Relaxed structures: Ni3In with Pt on 2 of 18 Ni sites and Al on 2 of 6 In sites

The cell and atoms relaxed within their starting symmetry. The learned potential PET-MAD chose the sites of any additives.

The crystal (Al2In4Ni16Pt2), relaxed in r2SCAN:
{"group": "P-1", "cell": {"a": 6.697, "b": 6.722, "c": 6.774, "alpha": 84.9, "beta": 84.89, "gamma": 85.2}, "sites": [["Al", "2i", 0.2587, 0.9148, 0.5845], ["In", "2i", 0.0871, 0.4171, 0.7643], ["In", "2i", 0.4183, 0.7444, 0.0821], ["Ni", "2i", 0.0784, 0.7683, 0.9119], ["Ni", "2i", 0.0861, 0.9231, 0.2343], ["Ni", "2i", 0.2458, 0.0771, 0.9173], ["Ni", "2i", 0.2531, 0.3996, 0.0996], ["Ni", "2i", 0.2637, 0.5767, 0.4214], ["Ni", "2i", 0.4178, 0.0815, 0.258], ["Ni", "2i", 0.4242, 0.592, 0.7348], ["Ni", "2i", 0.425, 0.2488, 0.5751], ["Pt", "2i", 0.0823, 0.2339, 0.423]]}
